Relaxed surfaces of MoSi2Al6Fe3 (P4/mmm)

Miller indices refer to the conventional cell with roughly a = 3.1 Å, c = 15.4 Å. A slab's termination, or an adsorbate's site, needn't be the most stable one. Unless it was free, the lattice is the bulk crystal's, which may come from another functional.

A (001) slab (12 Al, 6 Fe, 2 Mo and 4 Si atoms), relaxed in r2SCAN with the first 8 atoms held:
24
Lattice="4.384 0 0 0 4.3919 0 0 0 29.2828" pbc="T T F"
Fe 2.192 0 12.678
Fe 0 2.196 12.678
Al 0 0 13.964
Al 2.192 2.196 13.964
Si 2.192 0 15.368
Si 0 2.196 15.368
Mo 0 0 16.693
Mo 2.192 2.196 16.693
Al 2.192 0 7.271
Al 0 2.196 7.271
Fe 0 0 8.537
Fe 2.192 2.196 8.537
Al 2.192 0 9.853
Al 0 2.196 9.853
Al 0 0 11.392
Al 2.192 2.196 11.392
Si 2.192 0 18.026
Si 0 2.196 18.026
Al 0 0 19.441
Al 2.192 2.196 19.441
Fe 2.192 0 20.77
Fe 0 2.196 20.77
Al 0 0 22.011
Al 2.192 2.196 22.011

A (106) slab (60 Al, 30 Fe, 10 Mo and 20 Si atoms), relaxed in r2SCAN:
120
Lattice="6.2055 0 0 -0.0335 24.6948 0 0 0 22.8987" pbc="T T F"
Al 0.003 1.027 7.194
Al 3.106 1.027 7.194
Al -0.002 13.418 7.209
Al 3.101 13.418 7.209
Si 1.541 15.688 7.209
Si 4.643 15.688 7.209
Si 1.54 19.749 7.235
Si 4.643 19.749 7.235
Al -0.02 21.879 7.178
Al 3.082 21.879 7.178
Mo -0.01 17.763 7.268
Mo 3.093 17.763 7.268
Al 1.539 7.162 7.367
Al 4.642 7.162 7.367
Fe 1.517 23.84 7.4
Fe 4.62 23.84 7.4
Al 1.55 3.285 7.515
Al 4.653 3.285 7.515
Al 0.001 9.431 7.556
Al 3.103 9.431 7.556
Fe 1.552 11.457 7.573
Fe 4.654 11.457 7.573
Fe 3.083 5.278 7.657
Fe 6.185 5.278 7.657
Si 1.542 17.39 9.232
Si 4.645 17.39 9.232
Fe 1.536 21.436 9.202
Fe 4.638 21.436 9.202
Mo -0.007 15.353 9.26
Mo 3.095 15.353 9.26
Al -0.011 19.466 9.285
Al 3.091 19.466 9.285
Al -0.026 23.445 9.282
Al 3.077 23.445 9.282
Al 1.553 0.953 9.447
Al 4.656 0.953 9.447
Si 1.547 13.251 9.376
Si 4.649 13.251 9.376
Fe -0.001 2.956 9.507
Fe 3.102 2.956 9.507
Al -0.005 11.132 9.489
Al 3.098 11.132 9.489
Al 1.543 4.935 9.55
Al 4.646 4.935 9.55
Al 3.09 7.137 9.617
Al 6.193 7.137 9.617
Fe 1.539 9.135 9.609
Fe 4.642 9.135 9.609
Al -0.013 21.172 11.19
Al 3.09 21.172 11.19
Si 1.545 15.056 11.315
Si 4.648 15.056 11.315
Al -0.006 17.161 11.335
Al 3.097 17.161 11.335
Fe 1.543 19.159 11.253
Fe 4.646 19.159 11.253
Fe 0.011 0.652 11.449
Fe 3.114 0.652 11.449
Al 1.558 2.621 11.44
Al 4.66 2.621 11.44
Mo -0.006 13 11.449
Mo 3.097 13 11.449
Al 1.534 23.378 11.459
Al 4.637 23.378 11.459
Fe 1.549 6.84 11.645
Fe 4.652 6.84 11.645
Al -0.005 8.838 11.564
Al 3.097 8.838 11.564
Si 1.546 10.943 11.584
Si 4.649 10.943 11.584
Al 0.001 4.827 11.708
Al 3.104 4.827 11.708
Fe 1.552 16.864 13.29
Fe 4.655 16.864 13.29
Al 0.001 18.862 13.282
Al 3.104 18.862 13.282
Al 1.548 21.064 13.349
Al 4.651 21.064 13.349
Al -0.006 14.867 13.41
Al 3.097 14.867 13.41
Fe -0.01 23.043 13.391
Fe 3.092 23.043 13.391
Al 1.572 0.352 13.451
Al 4.674 0.352 13.451
Si 1.545 12.748 13.523
Si 4.648 12.748 13.523
Al 0.015 2.554 13.617
Al 3.117 2.554 13.617
Al 0 6.533 13.613
Al 3.103 6.533 13.613
Mo -0.004 10.646 13.638
Mo 3.099 10.646 13.638
Fe 1.556 4.563 13.697
Fe 4.659 4.563 13.697
Si 1.549 8.609 13.667
Si 4.652 8.609 13.667
Fe 0.009 20.721 15.242
Fe 3.112 20.721 15.242
Fe 1.54 14.542 15.325
Fe 4.643 14.542 15.325
Al -0.012 16.568 15.343
Al 3.091 16.568 15.343
Al 1.541 22.714 15.383
Al 4.644 22.714 15.383
Fe 1.575 2.16 15.499
Fe 4.678 2.16 15.499
Al 1.553 18.837 15.532
Al 4.655 18.837 15.532
Mo -0.001 8.236 15.63
Mo 3.101 8.236 15.63
Al 0.019 0.277 15.705
Al 3.122 0.277 15.705
Al 0.009 4.12 15.72
Al 3.112 4.12 15.72
Si 1.552 6.25 15.664
Si 4.655 6.25 15.664
Si 1.551 10.312 15.69
Si 4.654 10.312 15.69
Al -0.01 12.581 15.69
Al 3.093 12.581 15.69
